Relaxed structures: I41/a NbO2(100) on Imma MgB7(011)

1 cell of NbO2(100) on 2 of MgB7(011), with [001] along [100]; the film is strained by −0.5% and −3.6% in the plane and +1.2% along its normal. The learned potential PET-MAD placed the film on the substrate, for up to three pairs of terminations. DFT then relaxed up to 6 Å on each side of the interface, with the rest of the substrate held and the rest of the film rigid, and the same atoms of each slab alone.

The strained slab of I41/a NbO2(100) alone (64 Nb and 128 O atoms), relaxed in r2SCAN+rVV10:
192
Lattice="5.9545 0 0 0 13.1902 0 0 0 40.32" pbc="T T F"
O 1.292 0.381 6.573
O 4.353 0.401 6.617
O 1.673 6.976 6.587
O 4.57 6.995 6.62
Nb 2.731 0.489 7.657
Nb 0.225 7.085 7.669
O 0.046 2.298 7.789
O 2.974 2.445 7.786
O 2.953 4.937 7.808
O 0.034 5.07 7.769
O 2.931 8.897 7.791
O 0 9.043 7.79
O 0.022 11.535 7.806
O 2.942 11.669 7.768
Nb 5.697 0.292 7.911
Nb 3.219 6.886 7.911
Nb 4.587 3.687 8.152
Nb 4.344 10.286 8.152
Nb 1.391 3.684 8.333
Nb 1.586 10.282 8.332
O 1.453 0.397 9.246
O 1.53 6.992 9.25
O 4.386 0.379 9.321
O 4.554 6.978 9.308
O 4.441 3.71 10
O 4.49 10.312 10
O 1.513 3.677 10.139
O 1.469 10.277 10.139
Nb 1.61 0.421 11.276
Nb 1.371 7.015 11.28
O 5.931 1.677 11.371
O 2.927 1.882 11.394
O 0.136 5.503 11.375
O 2.96 5.726 11.39
O 3.003 8.273 11.369
O 0.055 8.477 11.384
O 2.837 12.097 11.386
O 0.026 12.321 11.398
Nb 4.315 0.368 11.576
Nb 5.771 3.601 11.601
Nb 3.161 3.81 11.613
Nb 4.619 6.968 11.581
Nb 3.165 10.198 11.602
Nb 5.773 10.406 11.611
O 1.496 3.663 12.959
O 1.482 10.249 12.96
O 4.492 3.685 13.098
O 4.446 10.286 13.099
O 1.466 0.412 13.367
O 1.516 6.999 13.364
O 4.462 0.419 13.506
O 4.471 7.022 13.504
Nb 2.782 0.311 14.897
Nb 0.175 0.562 14.892
Nb 1.651 3.703 14.881
Nb 0.198 6.912 14.897
Nb 2.803 7.158 14.892
Nb 1.333 10.275 14.882
O 3.106 2.232 14.992
O 5.91 2.448 14.979
O 5.943 5.015 14.98
O 3.053 5.203 14.965
O 5.81 8.824 14.997
O 3.037 9.042 14.985
O 2.988 11.606 14.978
O 5.911 11.793 14.965
Nb 4.338 3.741 15.213
Nb 4.6 10.344 15.214
O 4.478 0.392 16.286
O 4.456 6.992 16.289
O 1.443 0.435 16.479
O 1.538 7.022 16.479
O 1.444 3.663 16.911
O 1.537 10.251 16.912
O 4.477 3.691 17.099
O 4.459 10.29 17.103
Nb 4.337 0.354 18.174
Nb 4.598 6.955 18.174
O 5.909 1.648 18.408
O 3.105 1.861 18.394
O 5.865 5.48 18.426
O 3.002 5.676 18.408
O 3.019 8.239 18.412
O 5.847 8.456 18.398
O 3.05 12.08 18.42
O 5.94 12.274 18.408
Nb 1.65 0.394 18.506
Nb 0.18 3.532 18.497
Nb 2.788 3.782 18.492
Nb 1.328 6.971 18.506
Nb 2.803 10.126 18.497
Nb 0.195 10.379 18.491
O 4.459 3.654 19.885
O 4.473 10.258 19.884
O 1.468 3.691 20.024
O 1.515 10.28 20.023
O 4.493 0.404 20.289
O 4.443 7.007 20.292
O 1.494 0.427 20.429
O 1.485 7.014 20.431
Nb 3.175 0.317 21.822
Nb 5.78 0.563 21.817
Nb 4.31 3.68 21.807
Nb 5.76 6.906 21.822
Nb 3.152 7.158 21.817
Nb 4.628 10.298 21.806
O 2.833 2.229 21.922
O 0.059 2.447 21.909
O 0.011 5.011 21.903
O 2.933 5.198 21.89
O 0.129 8.827 21.916
O 2.933 9.043 21.904
O 2.966 11.61 21.905
O 0.075 11.798 21.89
Nb 1.623 3.749 22.139
Nb 1.361 10.336 22.138
O 1.479 0.397 23.214
O 1.5 6.987 23.211
O 4.515 0.427 23.404
O 4.42 7.03 23.403
O 4.514 3.656 23.837
O 4.421 10.258 23.836
O 1.481 3.695 24.027
O 1.5 10.286 24.024
Nb 1.621 0.36 25.099
Nb 1.36 6.95 25.099
O 0.042 1.644 25.337
O 2.87 1.86 25.323
O 0.072 5.485 25.345
O 2.963 5.678 25.333
O 2.932 8.243 25.333
O 0.128 8.456 25.319
O 0.025 12.271 25.333
Nb 4.306 0.376 25.431
Nb 5.78 3.531 25.421
Nb 3.173 3.784 25.416
Nb 4.627 6.989 25.431
Nb 3.157 10.127 25.422
Nb 5.765 10.377 25.416
O 2.888 12.075 25.351
O 1.496 3.663 26.809
O 1.482 10.249 26.81
O 4.492 3.685 26.947
O 4.446 10.286 26.949
O 1.466 0.412 27.216
O 1.516 6.999 27.214
O 4.462 0.419 27.356
O 4.471 7.022 27.354
Nb 2.787 0.336 28.7
Nb 0.163 0.579 28.677
Nb 1.622 3.682 28.742
Nb 0.194 6.939 28.699
Nb 2.817 7.176 28.676
Nb 1.357 10.261 28.739
O 2.972 5.218 28.839
O 0.023 11.808 28.833
O 0.03 5.011 28.921
O 2.944 11.6 28.922
O 3.099 2.229 29.041
O 5.903 2.467 29.04
Nb 4.308 3.774 29.023
O 5.817 8.824 29.035
O 3.038 9.063 29.039
Nb 4.627 10.377 29.029
O 4.488 0.315 30.114
O 4.453 6.912 30.119
O 1.428 0.379 30.276
O 1.546 6.981 30.276
O 1.528 3.817 31.046
O 4.452 3.89 31.044
O 1.448 10.404 31.048
O 4.481 10.489 31.049
Nb 4.418 0.44 31.929
Nb 4.526 7.037 31.933
Nb 1.566 0.47 32.118
Nb 1.428 7.067 32.12
O 5.903 1.765 32.382
Nb 0.043 3.761 32.438
O 3.043 8.363 32.381
Nb 2.909 10.355 32.428
O 3.048 1.81 32.467
O 5.898 8.405 32.475
Nb 2.986 3.848 32.574
Nb 5.919 10.443 32.592
O 3.016 5.85 32.677
O 5.919 5.782 32.705
O 3.028 12.373 32.701
O 5.925 12.445 32.673
O 1.483 3.711 33.713
O 4.503 3.721 33.677
O 1.488 10.312 33.715
O 4.417 10.313 33.686
